Relaxed point defects in U2CuAu3 (Fmmm)

Each is one defect in a periodic cell, named by the atoms that it adds and removes. Nearby atoms may have rearranged, and its site needn't be the most stable one. Unless it was free, the lattice is the bulk crystal's, which may come from another functional.

One Cu vacancy (Au24Cu7U16, net moment 0.7 μB), relaxed in r2SCAN:
47
Lattice="0 9.4245 0 -6.237 -4.7123 -8.1421 -6.237 4.7123 8.1421" pbc="T T T"
Au -6.237 -2.276 -6.737
Au -6.237 2.276 -6.737
Cu -6.237 0 -5.424
Au -6.237 4.712 -5.293
U -7.816 2.377 -4.069
U -4.658 2.377 -4.069
U -7.816 7.047 -4.069
U -4.658 7.047 -4.069
Au -6.237 0 -2.809
Au -9.433 4.712 -2.798
Au -3.041 4.712 -2.798
Cu -9.351 0 -2.717
Cu -3.123 0 -2.717
Au -9.357 2.28 -1.4
Au -3.117 2.28 -1.4
Au -6.237 2.495 -1.432
Au -6.237 6.93 -1.432
Au -9.357 7.145 -1.4
Au -3.117 7.145 -1.4
U -7.752 0 -0.008
U -4.722 0 -0.008
U -10.905 4.712 0.011
U -7.818 4.712 0
U -4.656 4.712 0
U -1.569 4.712 0.011
U -10.917 9.425 0.002
U -1.557 9.425 0.002
Au -9.341 2.272 1.402
Au -3.133 2.272 1.402
Au -6.237 2.451 1.393
Au -6.237 6.973 1.393
Au -9.341 7.153 1.402
Au -3.133 7.153 1.402
Cu -6.237 4.712 2.722
Cu -9.329 9.425 2.72
Cu -3.145 9.425 2.72
Au -9.372 4.712 2.8
Au -3.102 4.712 2.8
Au -6.237 9.425 2.794
U -7.785 2.364 4.068
U -4.689 2.364 4.068
U -7.785 7.06 4.068
U -4.689 7.06 4.068
Au -6.237 4.712 5.348
Cu -6.237 9.425 5.421
Au -6.237 7.154 6.743
Au -6.237 11.695 6.743
